Relaxed structures: P21/m Bi2In4S9(001) on F-43m InSb(110)

2 cells of Bi2In4S9(001) on 3 of InSb(110), with [010] along [1-1-2]; the film is strained by +1.8% and +1.6% in the plane and −1.3% along its normal. The learned potential PET-MAD placed the film on the substrate, for up to three pairs of terminations. DFT then relaxed up to 6 Å on each side of the interface, with the rest of the substrate held and the rest of the film rigid, and the same atoms of each slab alone.

The interface (16 Bi, 62 In, 72 S and 30 Sb atoms), relaxed in r2SCAN+rVV10:
180
Lattice="4.6157 6.5275 0 -9.2313 6.5275 0 0 0 67.2" pbc="T T F"
Sb -4.616 5.098 6.868
Sb 0 5.098 6.868
Sb -4.616 11.625 6.868
In -2.311 3.734 7.685
In 2.305 3.734 7.685
In -2.311 10.262 7.685
In -4.609 6.472 9.369
In 0.006 6.472 9.369
In -4.609 13 9.369
Sb -6.917 8.11 9.463
Sb -2.302 8.11 9.463
Sb 2.314 8.11 9.463
In -2.308 3.264 11.737
In 2.308 3.264 11.737
Sb -4.616 4.896 11.737
Sb 0 4.896 11.737
In -2.308 9.791 11.737
Sb -4.616 11.423 11.737
In 0 0 14.045
Sb -2.308 1.632 14.045
In -4.616 6.527 14.045
In 0 6.527 14.045
Sb -6.924 8.159 14.045
Sb -2.308 8.159 14.045
In -2.308 3.264 16.353
In 2.308 3.264 16.353
Sb -4.616 4.896 16.353
Sb 0 4.896 16.353
In -2.308 9.791 16.353
Sb -4.616 11.423 16.353
In 0 0 18.661
Sb -2.308 1.632 18.661
In -4.616 6.527 18.661
In 0 6.527 18.661
Sb -6.924 8.159 18.661
Sb -2.308 8.159 18.661
In -2.308 3.264 20.968
In 2.308 3.264 20.968
Sb -4.616 4.896 20.968
Sb 0 4.896 20.968
In -2.308 9.791 20.968
Sb -4.616 11.423 20.968
In 0 0 23.276
Sb -2.308 1.632 23.276
In -4.616 6.527 23.276
In 0 6.527 23.276
Sb -6.924 8.159 23.276
Sb -2.308 8.159 23.276
Sb -4.501 4.751 25.418
Sb 0.072 4.688 25.507
In -2.351 9.97 25.478
In -2.259 3.096 25.647
In -6.785 9.653 25.659
Sb -4.668 11.535 25.686
Sb -2.12 8.031 27.5
In -4.456 6.375 27.647
In 0.066 0.32 27.904
In -0.01 6.129 27.896
Sb -6.648 8.071 27.971
Sb 2.114 8.063 27.979
S -1.713 8.8 29.814
S -3.893 5.327 29.884
In -3.55 2.744 30.39
S -8.937 6.431 30.427
S 2.45 3.64 30.468
In -1.132 5.875 30.504
Bi -4.765 8.531 30.863
Bi -6.73 4.998 31.156
S -1.278 3.478 31.569
S 1.085 6.94 31.65
In 0.885 2.118 32.049
In 3.148 5.379 32.197
S -6.174 7.176 32.627
S -3.852 10.255 32.711
S -2.304 6.708 32.812
S -4.666 3.523 32.869
S -0.367 0.56 33.672
S 1.77 3.86 33.689
In -2.455 4.394 33.696
In -0.209 7.689 33.728
Bi -7.191 5.279 35.551
Bi -4.884 8.542 35.551
In -1.356 1.157 35.908
S -1.529 3.731 35.87
In 0.952 4.421 35.908
S -4.527 5.85 35.862
S 0.779 6.995 35.87
S -2.22 9.114 35.862
S -7.72 8.131 36.214
S -5.412 11.395 36.214
S -7.166 5.276 38.122
S -4.858 8.54 38.122
S -4.134 3.146 38.443
In -4.311 5.722 38.41
S -1.826 6.41 38.443
In -2.003 8.986 38.41
S -1.129 1.028 38.453
S 1.179 4.292 38.453
Bi -7.702 8.124 38.782
Bi -5.394 11.387 38.782
In -3.101 2.39 40.527
In -0.793 5.654 40.527
S -5.26 6.368 40.64
S -2.952 9.631 40.64
S -0.91 3.29 41.28
S 1.398 6.554 41.28
S -8.536 6.268 42.136
S -6.228 9.532 42.136
In -6.384 4.713 42.217
In -4.076 7.977 42.217
S -4.287 3.261 42.639
S -1.98 6.525 42.639
In -1.925 4.013 43.634
In 0.383 7.277 43.634
Bi -7.631 8.111 43.913
Bi -5.323 11.375 43.913
S -5.525 6.552 44.109
S -3.217 9.816 44.109
S -1.817 1.467 44.404
S 0.491 4.731 44.404
S -2.849 4.694 45.905
S -0.541 7.958 45.905
S -8.372 6.136 46.208
S -6.064 9.4 46.208
Bi -6.253 4.583 46.409
Bi -3.945 7.846 46.409
In -2.736 2.151 46.674
In -0.428 5.415 46.674
S -0.373 2.909 47.679
S 1.934 6.173 47.679
In -7.513 7.98 48.097
In -5.205 11.243 48.097
S -5.362 6.424 48.183
S -3.054 9.688 48.183
S -3.748 2.879 49.024
S -1.441 6.143 49.024
S -8.628 6.322 49.677
S -6.32 9.585 49.677
In -1.568 3.785 49.792
In 0.739 7.049 49.792
Bi -6.183 4.565 51.545
Bi -3.875 7.829 51.545
In -0.348 0.444 51.903
S -0.52 3.018 51.865
In 1.96 3.708 51.903
S -3.519 5.137 51.857
S 1.788 6.282 51.865
S -1.211 8.401 51.857
S -6.711 7.418 52.209
S -4.403 10.681 52.209
S -6.157 4.563 54.117
S -3.849 7.827 54.117
S -0.12 0.315 54.448
S -3.125 2.433 54.438
S 2.188 3.579 54.448
In -3.302 5.009 54.404
S -0.817 5.697 54.438
In -0.994 8.272 54.404
Bi -6.693 7.41 54.777
Bi -4.385 10.674 54.777
In -2.476 1.971 56.754
In -0.168 5.235 56.754
S -3.736 5.311 56.847
S -1.428 8.575 56.847
S -0.106 2.744 57.139
S 2.201 6.008 57.139
S -7.501 5.528 57.551
S -5.193 8.791 57.551
In -5.376 4.021 58.399
In -3.068 7.285 58.399
S -3.27 2.536 59.123
S -0.962 5.8 59.123
Bi -6.852 7.518 59.185
Bi -4.544 10.782 59.185
In -0.63 3.119 59.613
In 1.678 6.383 59.613
S -4.853 6.101 60.008
S -2.545 9.365 60.008
S -0.687 0.711 60.498
S 1.621 3.974 60.498

The strained slab of P21/m Bi2In4S9(001) alone (16 Bi, 32 In and 72 S atoms), relaxed in r2SCAN+rVV10:
120
Lattice="4.6157 6.5275 0 -9.2313 6.5275 0 0 0 44.8" pbc="T T F"
S -3.804 5.235 7.086
S -1.496 8.499 7.086
S -8.825 6.354 7.554
S -6.518 9.618 7.553
In -3.836 2.812 7.944
In -1.528 6.075 7.944
S -1.2 3.4 8.426
Bi -6.821 4.935 8.389
S 1.108 6.664 8.426
Bi -4.514 8.199 8.389
In 0.92 1.909 9.161
In 3.228 5.173 9.161
S -6.187 6.932 10.027
S -3.879 10.195 10.027
S -4.375 3.194 10.414
S -2.068 6.458 10.414
S -0.745 0.635 10.703
S 1.563 3.9 10.703
In -2 3.961 10.804
In 0.308 7.225 10.804
Bi -7.006 5.041 12.799
Bi -4.698 8.305 12.799
S -1.343 3.494 13.118
S -4.342 5.613 13.111
S 0.965 6.758 13.118
S -2.034 8.877 13.111
In -1.17 0.92 13.157
In 1.137 4.184 13.157
S -7.534 7.894 13.462
S -5.226 11.158 13.462
S -6.98 5.039 15.37
S -4.672 8.303 15.37
S -0.943 0.791 15.701
S -3.948 2.909 15.692
S 1.365 4.055 15.701
In -4.125 5.485 15.658
S -1.64 6.173 15.692
In -1.817 8.748 15.658
Bi -7.516 7.886 16.03
Bi -5.208 11.15 16.03
In -2.915 2.153 17.776
In -0.607 5.416 17.776
S -5.074 6.13 17.888
S -2.766 9.394 17.888
S -0.724 3.053 18.529
S 1.584 6.317 18.529
S -8.35 6.031 19.384
S -6.042 9.295 19.384
In -6.198 4.476 19.465
In -3.89 7.74 19.465
S -4.102 3.024 19.887
S -1.794 6.287 19.887
In -1.739 3.776 20.882
In 0.569 7.04 20.882
Bi -7.445 7.874 21.161
Bi -5.137 11.138 21.161
S -5.339 6.315 21.357
S -3.031 9.578 21.357
S -1.631 1.23 21.652
S 0.677 4.493 21.652
S -2.663 4.457 23.153
S -0.356 7.721 23.153
S -8.186 5.899 23.456
S -5.878 9.163 23.456
Bi -6.067 4.345 23.657
Bi -3.759 7.609 23.657
In -2.55 1.914 23.922
In -0.242 5.178 23.922
S -0.188 2.672 24.927
S 2.12 5.936 24.927
In -7.328 7.742 25.345
In -5.02 11.006 25.345
S -5.176 6.187 25.431
S -2.868 9.45 25.431
S -3.563 2.642 26.272
S -1.255 5.906 26.272
S -8.443 6.085 26.925
S -6.135 9.348 26.925
In -1.383 3.547 27.04
In 0.925 6.811 27.04
Bi -5.997 4.328 28.794
Bi -3.689 7.592 28.794
S -0.334 2.781 29.113
S -3.333 4.9 29.105
S 1.974 6.045 29.113
S -1.025 8.163 29.105
In -0.162 0.207 29.151
In 2.146 3.471 29.151
S -6.525 7.18 29.457
S -4.217 10.444 29.457
S -5.971 4.326 31.365
S -3.663 7.589 31.365
S -2.939 2.196 31.686
In -3.116 4.771 31.653
S -0.631 5.46 31.686
S -9.165 6.606 31.696
In -0.809 8.035 31.653
S -6.858 9.869 31.696
Bi -6.507 7.173 32.025
Bi -4.2 10.437 32.025
In -2.29 1.734 34.002
In 0.018 4.998 34.002
S -3.55 5.074 34.095
S -1.242 8.338 34.095
S 0.079 2.507 34.387
S 2.387 5.771 34.387
S -7.315 5.29 34.799
S -5.007 8.554 34.799
In -5.19 3.784 35.648
In -2.882 7.048 35.648
S -3.084 2.299 36.371
S -0.776 5.563 36.371
Bi -6.666 7.281 36.433
Bi -4.359 10.545 36.433
In -0.444 2.882 36.861
In 1.864 6.146 36.861
S -4.667 5.864 37.256
S -2.359 9.128 37.256
S -0.501 0.473 37.747
S 1.807 3.737 37.747

The interface (16 Bi, 62 In, 72 S and 30 Sb atoms), relaxed in r2SCAN+rVV10:
180
Lattice="4.6157 6.5275 0 -9.2313 6.5275 0 0 0 67.2" pbc="T T F"
Sb -4.616 5.098 6.524
Sb 0 5.098 6.524
Sb -4.616 11.625 6.524
In -2.311 3.734 7.341
In 2.305 3.734 7.341
In -2.311 10.262 7.341
In -4.609 6.472 9.025
In 0.006 6.472 9.025
In -4.609 13 9.025
Sb -6.917 8.11 9.119
Sb -2.302 8.11 9.119
Sb 2.314 8.11 9.119
In -2.308 3.264 11.394
In 2.308 3.264 11.394
Sb -4.616 4.896 11.394
Sb 0 4.896 11.394
In -2.308 9.791 11.394
Sb -4.616 11.423 11.394
In 0 0 13.701
Sb -2.308 1.632 13.701
In -4.616 6.527 13.701
In 0 6.527 13.701
Sb -6.924 8.159 13.701
Sb -2.308 8.159 13.701
In -2.308 3.264 16.009
In 2.308 3.264 16.009
Sb -4.616 4.896 16.009
Sb 0 4.896 16.009
In -2.308 9.791 16.009
Sb -4.616 11.423 16.009
In 0 0 18.317
Sb -2.308 1.632 18.317
In -4.616 6.527 18.317
In 0 6.527 18.317
Sb -6.924 8.159 18.317
Sb -2.308 8.159 18.317
In -2.308 3.264 20.625
In 2.308 3.264 20.625
Sb -4.616 4.896 20.625
Sb 0 4.896 20.625
In -2.308 9.791 20.625
Sb -4.616 11.423 20.625
In 0 0 22.933
Sb -2.308 1.632 22.933
In -4.616 6.527 22.933
In 0 6.527 22.933
Sb -6.924 8.159 22.933
Sb -2.308 8.159 22.933
Sb -4.581 4.737 25.11
In 2.318 3.342 25.205
In -2.234 3.125 25.279
Sb -0.024 4.939 25.32
In -2.369 9.788 25.259
Sb -4.614 11.511 25.318
In -4.655 6.853 26.871
In -0.072 0.387 27.443
In 0.181 6.629 27.638
Sb -2.304 8.179 27.606
Sb -6.848 8.385 27.655
Sb -2.338 2.032 27.821
S -4.571 12.387 29.855
S 0.196 5.354 30.013
Bi -3.613 9.615 30.036
Bi -6.366 6.642 30.492
S -1.146 10.333 30.565
In 2.384 6.168 30.944
S -3.683 7.011 30.899
S -2.464 2.079 31.016
S -6.859 9.305 31.048
In -0.22 3.029 31.092
S -3.849 10.086 32.934
S -6.44 6.474 33.093
In -1.131 10.267 33.107
S -0.78 7.684 33.309
S -3.195 4.412 33.38
S 2.39 5.546 33.389
In -3.194 6.924 33.351
S -0.042 2.297 33.55
Bi -6.713 9.369 33.658
Bi -4.192 12.357 34.231
In -2.019 3.669 35.397
In 0.289 6.933 35.397
S -4.181 7.642 35.509
S -1.873 10.906 35.509
S 0.17 4.566 36.15
S 2.478 7.83 36.15
S -7.487 7.5 37.005
S -5.18 10.764 37.005
In -5.304 5.989 37.086
In -2.996 9.253 37.086
S -3.236 4.497 37.508
S -0.928 7.761 37.508
In -0.849 5.283 38.503
In 1.458 8.546 38.503
Bi -6.615 9.296 38.783
Bi -4.308 12.56 38.783
S -4.443 7.83 38.978
S -2.135 11.094 38.978
S -0.721 2.766 39.273
S 1.587 6.03 39.273
S -1.8 5.927 40.774
S 0.508 9.191 40.774
S -7.308 7.389 41.077
S -5 10.653 41.077
Bi -5.137 5.91 41.278
Bi -2.829 9.173 41.278
In -1.672 3.404 41.543
In 0.636 6.668 41.543
S 0.709 4.188 42.548
S 3.016 7.452 42.548
In -6.452 9.229 42.966
In -4.144 12.493 42.966
S -4.268 7.719 43.053
S -1.96 10.983 43.053
S -2.696 4.116 43.893
S -0.389 7.38 43.893
S -7.568 7.569 44.546
S -5.261 10.833 44.546
In -0.516 5.023 44.661
In 1.792 8.287 44.661
Bi -5.097 5.849 46.415
Bi -2.789 9.113 46.415
S 0.557 4.29 46.734
S -2.44 6.411 46.726
S 2.865 7.554 46.734
S -0.133 9.675 46.726
In 0.733 1.721 46.772
In 3.041 4.985 46.772
S -5.655 8.66 47.078
S -3.347 11.924 47.078
S -5.086 5.826 48.986
S -2.779 9.089 48.986
S 0.931 1.55 49.317
S -2.068 3.677 49.307
S 3.239 4.814 49.317
In -2.247 6.249 49.274
S 0.24 6.941 49.307
In 0.06 9.513 49.274
Bi -5.642 8.646 49.646
Bi -3.334 11.91 49.646
In -1.01 2.955 51.391
In 1.298 6.219 51.391
S -3.172 6.929 51.504
S -0.865 10.193 51.504
S 1.179 3.853 52.144
S 3.487 7.117 52.144
S -6.479 6.787 53
S -4.171 10.051 53
In -4.295 5.276 53.08
In -1.987 8.54 53.08
S -2.227 3.784 53.503
S 0.081 7.048 53.503
In 0.159 4.569 54.498
In 2.467 7.833 54.498
Bi -5.607 8.583 54.777
Bi -3.299 11.847 54.777
S -3.434 7.117 54.973
S -1.126 10.381 54.973
S 0.288 2.053 55.268
S 2.596 5.316 55.268
S -0.805 5.073 56.935
S 1.503 8.336 56.935
S -6.228 6.715 56.991
S -3.92 9.978 56.991
Bi -4.063 5.392 57.285
Bi -1.755 8.656 57.285
In -0.714 2.531 57.566
In 1.594 5.795 57.566
S 2.042 3.289 58.009
S 4.35 6.552 58.009
S -5.533 3.964 59.091
S -3.225 7.228 59.091
In -7.286 5.836 59.191
In -4.978 9.1 59.191
In 1.136 3.22 60.329
In 3.444 6.484 60.329
S -1.209 2.505 60.363
S 1.099 5.768 60.363
S -6.564 7.806 60.822
S -4.256 11.07 60.822

The strained slab of P21/m Bi2In4S9(001) alone (16 Bi, 32 In and 72 S atoms), relaxed in r2SCAN+rVV10:
120
Lattice="4.6157 6.5275 0 -9.2313 6.5275 0 0 0 44.8" pbc="T T F"
S -0.792 4.492 7.029
S 1.516 7.756 7.03
Bi -6.278 6.546 7.463
Bi -3.969 9.81 7.463
S -3.548 7.202 7.683
S -1.239 10.465 7.684
In -1.086 2.251 7.911
In 1.221 5.515 7.911
S -6.76 9.6 7.878
S -4.453 12.864 7.879
S -6.228 6.657 9.973
S -3.919 9.922 9.973
S -3.157 4.366 10.213
In -3.317 6.921 10.181
S -0.85 7.629 10.213
In -1.008 10.184 10.181
S -0.237 2.356 10.303
S 2.071 5.62 10.302
Bi -6.772 9.463 10.475
Bi -4.465 12.727 10.475
In -2.052 3.638 12.291
In 0.256 6.902 12.291
S -4.214 7.612 12.404
S -1.906 10.876 12.404
S 0.138 4.536 13.044
S 2.445 7.8 13.044
S -7.52 7.47 13.9
S -5.212 10.733 13.9
In -5.336 5.959 13.98
In -3.029 9.223 13.98
S -3.268 4.467 14.403
S -0.961 7.73 14.403
In -0.882 5.252 15.398
In 1.426 8.516 15.398
Bi -6.648 9.266 15.677
Bi -4.34 12.53 15.677
S -4.476 7.8 15.873
S -2.168 11.064 15.873
S -0.753 2.735 16.168
S 1.554 5.999 16.168
S -1.833 5.897 17.669
S 0.475 9.161 17.669
S -7.341 7.359 17.972
S -5.033 10.623 17.972
Bi -5.17 5.879 18.173
Bi -2.862 9.143 18.173
In -1.705 3.374 18.438
In 0.603 6.637 18.438
S 0.676 4.158 19.442
S 2.984 7.421 19.442
S -4.301 7.689 19.947
In -6.485 9.199 19.861
S -1.993 10.953 19.947
In -4.177 12.463 19.861
S -2.729 4.086 20.788
S -0.421 7.349 20.788
S -7.601 7.539 21.441
S -5.293 10.803 21.441
In -0.548 4.992 21.556
In 1.76 8.256 21.556
Bi -5.13 5.819 23.309
Bi -2.822 9.082 23.309
S 0.524 4.26 23.628
S -2.473 6.38 23.621
S 2.832 7.523 23.628
S -0.165 9.644 23.621
In 0.701 1.691 23.667
In 3.008 4.955 23.667
S -5.687 8.63 23.973
S -3.38 11.893 23.973
S -5.119 5.795 25.881
S -2.811 9.059 25.881
S 0.898 1.519 26.212
S -2.101 3.647 26.202
S 3.206 4.783 26.212
In -2.28 6.219 26.168
S 0.207 6.91 26.202
In 0.028 9.483 26.168
Bi -5.675 8.615 26.541
Bi -3.367 11.879 26.541
In -1.043 2.925 28.286
In 1.265 6.189 28.286
S -3.205 6.899 28.398
S -0.897 10.162 28.398
S 1.146 3.823 29.039
S 3.454 7.086 29.039
S -6.511 6.756 29.894
S -4.204 10.02 29.894
In -4.328 5.245 29.975
In -2.02 8.509 29.975
S -2.26 3.753 30.397
S 0.048 7.017 30.397
In 0.127 4.539 31.392
In 2.434 7.803 31.392
Bi -5.639 8.553 31.672
Bi -3.332 11.817 31.672
S -3.467 7.087 31.867
S -1.159 10.351 31.867
S 0.255 2.022 32.162
S 2.563 5.286 32.162
S -0.838 5.042 33.829
S 1.47 8.306 33.829
S -6.261 6.684 33.886
S -3.953 9.948 33.886
Bi -4.096 5.362 34.18
Bi -1.788 8.625 34.18
In -0.747 2.501 34.461
In 1.561 5.765 34.461
S 2.009 3.258 34.903
S 4.317 6.522 34.903
S -3.257 7.197 35.986
S -0.95 10.461 35.986
In -7.319 5.806 36.086
In -5.011 9.069 36.086
In 1.104 3.19 37.223
In 3.412 6.454 37.223
S -1.241 2.474 37.257
S 1.067 5.738 37.257
S -6.597 7.776 37.717
S -4.289 11.039 37.717

The interface (16 Bi, 62 In, 72 S and 30 Sb atoms), relaxed in r2SCAN+rVV10:
180
Lattice="4.6157 6.5275 0 -9.2313 6.5275 0 0 0 76.8" pbc="T T F"
Sb -4.616 5.098 8.475
Sb 0 5.098 8.475
Sb -4.616 11.625 8.475
In -2.311 3.734 9.292
In 2.305 3.734 9.292
In -2.311 10.262 9.292
In -4.609 6.472 10.976
In 0.006 6.472 10.976
In -4.609 13 10.976
Sb -6.917 8.11 11.07
Sb -2.302 8.11 11.07
Sb 2.314 8.11 11.07
In -2.308 3.264 13.345
In 2.308 3.264 13.345
Sb -4.616 4.896 13.345
Sb 0 4.896 13.345
In -2.308 9.791 13.345
Sb -4.616 11.423 13.345
In 0 0 15.652
Sb -2.308 1.632 15.652
In -4.616 6.527 15.652
In 0 6.527 15.652
Sb -6.924 8.159 15.652
Sb -2.308 8.159 15.652
In -2.308 3.264 17.96
In 2.308 3.264 17.96
Sb -4.616 4.896 17.96
Sb 0 4.896 17.96
In -2.308 9.791 17.96
Sb -4.616 11.423 17.96
In 0 0 20.268
Sb -2.308 1.632 20.268
In -4.616 6.527 20.268
In 0 6.527 20.268
Sb -6.924 8.159 20.268
Sb -2.308 8.159 20.268
In -2.308 3.264 22.576
In 2.308 3.264 22.576
Sb -4.616 4.896 22.576
Sb 0 4.896 22.576
In -2.308 9.791 22.576
Sb -4.616 11.423 22.576
In 0 0 24.884
Sb -2.308 1.632 24.884
In -4.616 6.527 24.884
In 0 6.527 24.884
Sb -6.924 8.159 24.884
Sb -2.308 8.159 24.884
Sb 0.022 4.764 27.114
In -2.301 9.82 27.14
Sb -4.622 4.928 27.223
Sb -4.652 11.392 27.174
In -2.364 3.224 27.256
In -6.898 9.634 27.32
In 0 6.96 28.816
In 0.07 0.448 29.023
In -4.671 6.739 29.418
Sb -2.303 8.373 29.532
Sb -2.322 1.79 29.738
Sb -6.919 8.406 29.878
S -4.632 5.611 31.889
Bi -0.113 9.44 32.115
Bi -2.09 6.128 32.35
S -2.508 8.595 33
S 0.737 9.134 34.455
S -1.682 5.559 34.729
In -1.86 8.186 35.546
In -4.108 4.899 35.726
S -4.417 7.456 35.663
S -2.022 10.805 35.672
S -0.83 7.482 37.698
S -3.064 4.131 37.792
In -5.237 8.082 37.859
In -2.916 11.368 37.858
S -5.168 10.498 38.428
S -7.496 7.249 38.458
In -1.951 5.83 39.349
S 0.163 4.333 39.362
S 2.459 7.58 39.366
In 0.327 9.059 39.376
S -4.044 7.266 39.9
S -1.74 10.538 39.904
In -6.505 6.553 40.834
In -4.197 9.816 40.834
Bi -0.739 2.538 41.114
Bi 1.569 5.802 41.114
S -2.912 4.005 41.31
S -0.604 7.268 41.31
S -6.634 9.069 41.605
S -4.326 12.333 41.605
S -5.555 5.908 43.106
S -3.247 9.172 43.106
S -0.046 4.446 43.408
S 2.261 7.709 43.408
Bi -2.218 5.925 43.61
Bi 0.09 9.189 43.61
In -5.682 8.431 43.875
In -3.375 11.695 43.875
S -8.063 7.647 44.88
S -5.755 10.911 44.88
In -0.902 2.606 45.298
In 1.405 5.87 45.298
S -3.086 4.116 45.384
S -0.779 7.38 45.384
S -4.658 7.719 46.225
S -2.35 10.983 46.225
S 0.214 4.266 46.877
S 2.522 7.529 46.877
In -6.839 6.812 46.993
In -4.531 10.076 46.993
Bi -2.257 5.986 48.746
Bi 0.051 9.25 48.746
In 1.144 3.586 49.104
S -4.914 5.424 49.058
In 3.451 6.85 49.104
S -7.911 7.545 49.065
S -2.606 8.688 49.058
S -5.604 10.809 49.065
S -1.7 3.175 49.41
S 0.608 6.439 49.41
S -2.268 6.009 51.318
S 0.04 9.273 51.318
S 0.946 3.758 51.648
In -5.107 5.586 51.605
S 3.254 7.022 51.648
S -5.287 8.158 51.639
In -2.799 8.849 51.605
S -2.979 11.422 51.639
Bi -1.713 3.189 51.978
Bi 0.595 6.453 51.978
In -6.344 8.88 53.723
In -4.036 12.143 53.723
S -4.182 4.906 53.835
S -1.874 8.17 53.835
S 0.698 1.455 54.476
S 3.006 4.718 54.476
S -0.876 5.048 55.331
S 1.432 8.312 55.331
In -3.06 6.559 55.412
In -0.752 9.823 55.412
S -5.128 8.051 55.834
S -2.82 11.315 55.834
In -7.514 7.266 56.829
In -5.206 10.53 56.829
Bi -1.748 3.252 57.109
Bi 0.56 6.516 57.109
S -3.92 4.718 57.304
S -1.612 7.982 57.304
S 1.589 3.255 57.599
S 3.897 6.519 57.599
S -6.563 6.621 59.1
S -4.256 9.885 59.1
S -1.055 5.159 59.403
S 1.253 8.423 59.403
Bi -3.226 6.639 59.604
Bi -0.919 9.902 59.604
In -6.691 9.144 59.869
In -4.383 12.408 59.869
S 0.159 1.833 60.874
S 2.467 5.097 60.874
In -1.944 3.33 61.349
S -4.085 4.821 61.349
In 0.363 6.594 61.349
S -1.777 8.084 61.349
S -5.643 8.399 62.264
S -3.335 11.663 62.264
S -0.771 4.946 62.94
In -7.873 7.528 62.902
S 1.537 8.21 62.94
In -5.565 10.792 62.902
S 0.454 1.628 65.061
In 0.23 4.233 65.104
S 2.762 4.891 65.061
In 2.538 7.497 65.104
S -2.297 3.575 65.962
S 0.01 6.839 65.962
S 0.825 3.82 67.908
S 3.133 7.084 67.908
Bi -1.653 3.123 68.308
Bi 0.655 6.387 68.308

The strained slab of P21/m Bi2In4S9(001) alone (16 Bi, 32 In and 72 S atoms), relaxed in r2SCAN+rVV10:
120
Lattice="4.6157 6.5275 0 -9.2313 6.5275 0 0 0 50.4" pbc="T T F"
Bi -2.199 5.962 7.251
Bi 0.109 9.226 7.25
S -4.692 5.277 7.606
S -2.385 8.541 7.606
S -1.584 5.53 9.591
S 0.724 8.794 9.591
In -4.125 4.874 10.459
S -4.343 7.474 10.484
In -1.817 8.137 10.458
S -2.035 10.737 10.484
S -3.144 4.178 12.612
S -0.836 7.442 12.612
In -5.183 8.064 12.695
In -2.875 11.328 12.695
S -7.448 7.217 13.259
S -5.14 10.481 13.259
S 0.163 4.314 14.204
In -1.965 5.79 14.224
S 2.471 7.578 14.204
In 0.343 9.053 14.224
S -4.038 7.259 14.759
S -1.731 10.523 14.759
In -6.496 6.543 15.677
In -4.188 9.807 15.677
Bi -0.73 2.529 15.957
Bi 1.578 5.793 15.957
S -2.903 3.995 16.152
S -0.595 7.259 16.152
S -6.625 9.06 16.448
S -4.317 12.324 16.448
S -5.546 5.899 17.949
S -3.238 9.162 17.949
S -0.037 4.436 18.251
S 2.271 7.7 18.251
Bi -2.208 5.916 18.452
Bi 0.099 9.18 18.452
In -5.673 8.422 18.717
In -3.366 11.685 18.717
S -8.054 7.638 19.722
S -5.746 10.901 19.722
In -0.893 2.596 20.14
In 1.415 5.86 20.14
S -3.077 4.107 20.227
S -0.77 7.37 20.227
S -4.649 7.71 21.068
S -2.341 10.973 21.068
S 0.223 4.256 21.72
S 2.531 7.52 21.72
In -6.83 6.803 21.836
In -4.522 10.067 21.836
Bi -2.248 5.977 23.589
Bi 0.06 9.24 23.589
In 1.153 3.577 23.947
S -4.905 5.415 23.901
In 3.46 6.841 23.947
S -7.902 7.536 23.908
S -2.597 8.679 23.901
S -5.595 10.8 23.908
S -1.691 3.166 24.252
S 0.617 6.429 24.252
S -2.259 6 26.16
S 0.049 9.264 26.16
In -5.098 5.576 26.448
In -2.79 8.84 26.448
S 0.955 3.748 26.491
S 3.263 7.012 26.491
S -5.278 8.149 26.482
S -2.97 11.412 26.482
Bi -1.704 3.18 26.82
Bi 0.604 6.444 26.82
In -6.335 8.87 28.566
In -4.027 12.134 28.566
S -4.173 4.897 28.678
S -1.865 8.161 28.678
S 0.707 1.445 29.318
S 3.015 4.709 29.318
S -0.867 5.039 30.174
S 1.441 8.303 30.174
In -3.051 6.55 30.255
In -0.743 9.814 30.255
S -5.119 8.042 30.677
S -2.811 11.306 30.677
In -7.505 7.256 31.672
In -5.197 10.52 31.672
Bi -1.739 3.243 31.951
Bi 0.569 6.506 31.951
S -3.911 4.709 32.147
S -1.603 7.972 32.147
S 1.598 3.246 32.442
S 3.906 6.509 32.442
S -6.554 6.612 33.943
S -4.247 9.876 33.943
S -1.046 5.15 34.246
S 1.262 8.413 34.246
Bi -3.217 6.629 34.447
Bi -0.91 9.893 34.447
In -6.682 9.135 34.712
In -4.374 12.399 34.712
S 0.168 1.823 35.717
S 2.476 5.087 35.717
In -1.935 3.321 36.192
S -4.076 4.811 36.191
In 0.372 6.584 36.192
S -1.768 8.075 36.191
S -5.634 8.39 37.107
S -3.326 11.654 37.107
In -7.864 7.519 37.744
In -5.556 10.783 37.744
S -0.762 4.937 37.783
S 1.546 8.201 37.783
S 0.463 1.618 39.904
In 0.239 4.224 39.947
S 2.771 4.882 39.904
In 2.547 7.488 39.947
S -2.288 3.566 40.804
S 0.019 6.83 40.804
S 0.834 3.811 42.751
S 3.142 7.075 42.751
Bi -1.644 3.114 43.151
Bi 0.664 6.378 43.151
